Relaxed structures: amorphous Ta71Al29 oxide

A learned potential made each cell by melting and quenching, and DFT then relaxed it at 0 K.

A cell of the glass, with its volume free (Al9O71Ta23), relaxed in r2SCAN+rVV10:
103
Lattice="11.3907 0 0 0 11.3907 0 0 0 11.3907" pbc="T T T"
O 2.024 4.95 0.003
Ta 10.002 3.276 0.098
O 7.5 5.365 0.142
O 10.589 10.955 0.319
O 7.032 2.953 0.363
O 10.718 4.963 0.533
O 0.941 7.696 0.602
Al 0.783 5.867 0.802
O 2.132 0.88 0.922
O 4.453 3.756 0.858
O 7.4 0.273 1.246
O 5.157 6.149 1.203
Ta 6.285 4.433 1.411
O 5.355 9.551 1.592
Ta 5.614 11.383 1.692
O 9.443 2.731 1.827
Ta 4.568 7.804 1.831
Ta 10.753 10.76 2.159
O 10.468 8.932 2.401
O 1.223 10.182 2.393
O 4.177 1.066 2.621
O 0.951 6.088 2.603
O 2.893 8.037 2.58
Ta 0.948 8.247 2.636
O 0.197 1.136 2.746
Ta 2.166 1.392 2.741
O 6.031 3.211 2.839
O 7.493 5.256 2.775
O 2.148 3.201 2.873
O 9.335 0.219 3.236
O 5.52 7.563 3.401
O 6.382 0.533 3.571
Ta 9.987 2.267 3.649
O 11.151 3.697 3.716
Al 5.336 1.956 3.772
O 7.611 9.369 3.801
Al 7.849 11.061 4.049
Ta 1.353 4.759 4.1
O 3.144 5.451 4.327
O 8.483 3.096 4.447
O 0.688 8.217 4.439
O 2.233 0.742 4.57
Ta 7.621 4.838 4.596
Ta 6.517 8.284 4.845
O 7.826 6.744 5.045
O 4.357 2.359 5.107
O 5.902 4.699 5.07
O 10.604 1.508 5.337
O 0.359 5.721 5.35
O 1.9 3.522 5.639
O 5.422 9.605 5.575
O 8.073 11.3 5.743
Al 0.04 7.355 5.772
O 5.068 7.074 5.913
Ta 2.726 1.908 5.979
Ta 4.161 5.541 5.958
O 8.801 5.087 6.513
O 9.88 7.88 6.471
O 6.668 2.106 6.625
O 10.996 10.568 6.742
Al 8.399 6.946 6.816
O 7.144 8.232 6.903
Ta 10.964 1.008 7.116
O 1.416 1.227 7.238
O 2.785 6.008 7.154
O 0.804 8.019 7.242
O 4.954 4.398 7.339
Al 5.67 9.177 7.278
Ta 7.431 0.531 7.355
Al 10.768 9.057 7.533
O 3.893 1.661 7.576
O 10.46 2.944 7.585
O 6.171 10.712 7.913
Ta 5.346 2.712 7.978
O 9.194 0.537 8.148
Ta 9.93 4.632 8.09
Al 1.515 6.684 8.132
O 0.122 5.585 8.346
O 4.451 8.418 8.256
O 8.641 6.434 8.577
O 6.819 1.686 9.018
O 10.184 9.44 9.121
O 11.318 0.669 9.294
O 2.18 7.528 9.526
O 5.004 3.207 9.745
O 4.041 5.539 9.748
O 9.327 4.117 9.792
Ta 4.292 7.383 9.765
Ta 9.668 11.039 9.95
O 2.542 2.309 10.026
O 6.156 7.512 10.173
O 7.837 10.86 10.184
Ta 7.909 6.763 10.367
O 1.777 10.395 10.468
Ta 1.405 0.922 10.56
O 9.084 1.584 10.713
Ta 3.474 3.929 10.72
Al 1.909 8.687 10.836
Ta 7.143 1.278 10.898
O 8.883 7.922 11.223
O 0.175 2.329 11.3
O 5.269 0.705 11.389
O 3.656 8.302 11.359

A cell of the glass, with its volume free (Al9O66Ta21), relaxed in r2SCAN+rVV10:
96
Lattice="10.6817 0 0 0 10.6817 0 0 0 10.6817" pbc="T T T"
O 6.84 3.519 0.187
O 3.518 10.031 0.45
O 8.437 10.467 0.417
O 0.189 2.649 0.694
O 9.153 4.541 0.693
O 4.361 7.636 0.946
O 8.338 7.46 1.202
Ta 6.411 7.727 1.154
O 2.041 4.26 1.291
O 4.78 4.725 1.265
O 4.458 2.151 1.396
Ta 3.283 5.863 1.388
Al 2.719 2.558 1.596
Ta 0.021 4.43 1.647
O 0.267 6.347 1.831
O 10 9.317 1.817
Ta 6.188 2.777 1.949
O 6.599 9.424 1.986
O 7.298 1.333 2.211
Al 3.279 10.304 2.228
O 2.172 1.01 2.43
Ta 8.301 10.309 2.447
O 6.185 6.61 2.564
Ta 9.629 7.459 2.713
O 7.035 4.111 2.906
O 2.504 8.957 2.957
O 2.999 6.463 3.099
O 2.722 3.191 3.436
O 10.368 4.11 3.424
O 4.532 10.655 3.398
O 8.72 6.148 3.693
O 8.425 8.772 3.716
O 9.454 0.543 3.758
O 5.351 2.456 4.03
Al 2.016 1.545 4.117
Ta 6.908 5.612 4.148
O 0.194 8.083 4.077
Ta 2.013 7.706 4.242
O 4.915 5.151 4.363
O 1.305 5.88 4.727
O 0.599 2.327 4.839
Ta 4.013 3.64 4.816
O 6.845 10.301 4.856
Ta 5.239 0.592 4.995
O 6.61 7.325 5.034
O 1.474 0.018 5.152
Ta 0.541 4.314 5.248
O 3.354 1.647 5.377
Ta 10.257 0.661 5.505
O 7.268 4.588 5.689
Ta 7.672 8.722 5.686
O 2.31 3.856 6.023
O 2.684 8.094 5.96
O 9.265 9.911 6.142
O 9.145 2.035 6.313
O 4.277 10.252 6.26
O 6.315 1.616 6.489
O 8.839 7.388 6.528
O 4.711 3.761 6.678
O 10.3 5.015 6.685
Ta 2.585 0.448 6.877
Al 6.254 4.536 7.075
O 6.562 8.774 7.311
O 0.818 1.07 7.353
Ta 7.766 1.939 7.562
O 5.86 6.135 7.587
Al 2.59 7.388 7.558
O 3.054 5.747 7.652
Ta 9.848 6.661 7.89
O 3.424 1.827 8.019
Ta 3.104 3.966 7.961
O 0.922 7.284 7.964
O 7.106 3.631 8.34
O 7.895 0.382 8.519
Ta 5.746 7.654 8.598
O 2.84 10.225 8.587
O 1.388 3.544 8.732
O 3.855 7.987 8.793
O 8.865 5.527 8.973
O 9.304 2.694 9.153
O 9.483 8.21 9.205
O 4.354 4.042 9.357
Ta 0.391 2.136 9.596
O 0.072 0.281 9.736
Ta 3.741 0.773 9.768
Al 8.346 4.076 9.842
O 5.608 0.795 9.867
Al 7.079 10.5 9.948
O 6.462 8.84 10.002
O 6.185 6.35 10.149
Al 5.581 4.684 10.377
O 2.421 1.882 10.54
Al 3.01 8.281 10.53
Ta 10.221 9.331 10.495
O 2.466 6.533 10.562
O 1.27 8.756 10.604

A cell of the glass, with its volume free (Al9O71Ta23), relaxed in r2SCAN+rVV10:
103
Lattice="11.2208 0 0 0 11.2208 0 0 0 11.2208" pbc="T T T"
O 4.346 0.33 0.038
O 8.427 0.48 0.038
O 7.059 6.264 0.124
O 6.585 10.184 0.062
Al 8.388 9.879 0.631
O 9.976 6.192 0.809
O 3.868 9.056 1.124
O 10.239 10.454 1.094
O 10.911 2.009 1.151
Ta 5.862 5.211 1.436
O 7.189 3.646 1.63
O 1.559 5.539 1.668
O 4.541 6.461 1.798
O 0.525 8.221 1.83
O 4.43 3.934 2.2
Ta 0.019 6.498 2.201
O 8.264 9.056 2.172
Al 0.257 9.89 2.221
O 1.584 11.072 2.187
Al 2.705 4.449 2.368
Al 4.228 8.051 2.488
O 7.069 6.102 2.647
O 1.897 2.828 2.655
Ta 11.054 2.726 2.801
O 10.611 4.54 2.878
O 6.6 1.224 3.016
O 9.295 2.124 3.243
Ta 7.566 2.858 3.248
O 5.791 8.394 3.164
O 4.11 11.097 3.173
Ta 7.523 7.795 3.312
Ta 2.461 0.937 3.414
O 9.598 6.829 3.464
O 2.943 7.922 3.675
O 3.089 5.002 4.046
O 11.143 9.856 3.99
O 0.457 1.445 4.146
Al 4.473 3.819 4.123
O 6.223 3.997 4.157
Ta 5.398 0.567 4.326
O 3.987 2.092 4.256
O 0.669 6.424 4.27
O 8.536 4.261 4.582
Ta 10.038 5.445 4.801
O 2.183 0.055 5.023
Ta 2.458 6.78 5.025
O 5.927 10.182 5.074
O 7.709 7.783 5.197
Ta 0.155 11.101 5.295
O 7.234 2.089 5.405
O 0.055 4.157 5.4
O 9.573 0.314 5.552
O 4.326 6.795 5.691
Al 7.203 3.978 5.823
O 4.694 3.726 5.972
O 4.962 0.872 6.326
O 9.368 6.086 6.434
O 2.064 2.613 6.457
O 1.92 7.966 6.494
O 6.564 5.493 6.581
Al 1.187 4.112 6.714
O 2.494 5.316 6.672
Ta 8.416 1.297 6.79
Ta 3.772 2.233 7
Ta 4.509 5.448 6.961
Ta 7.796 7.176 7.021
O 0.806 10.477 7.037
O 7.488 10.9 6.968
O 3.837 9.744 7.116
Ta 5.722 10.11 7.055
O 8.244 3.422 7.235
O 6.29 8.369 7.317
O 10.166 1.823 7.428
O 9.082 8.555 7.578
Ta 2.093 9.339 7.789
O 0.153 4.246 8.124
O 4.324 3.548 8.329
O 3.182 1.098 8.401
Ta 9.795 3.394 8.516
O 4.719 6.218 8.57
O 7.857 1.339 8.746
O 7.472 6.583 8.899
O 5.735 10.805 8.942
O 0.823 8.651 9.046
Ta 10.126 8.763 9.121
O 10.196 6.829 9.311
O 10.149 10.655 9.469
O 3.105 9.951 9.604
O 10.251 2.268 9.948
O 8.898 4.494 9.883
Al 5.914 6.401 9.871
Ta 6.791 0.715 10.141
Al 4.582 3.419 10.095
Ta 2.869 0.835 10.25
O 5.316 7.991 10.215
O 5.901 2.302 10.391
Ta 8.859 6.248 10.503
O 3.094 2.658 10.645
O 8.911 8.567 10.649
O 1.116 0.412 10.708
O 5.169 4.918 10.775
Ta 4.69 9.584 10.801
Ta 10.447 0.679 10.924
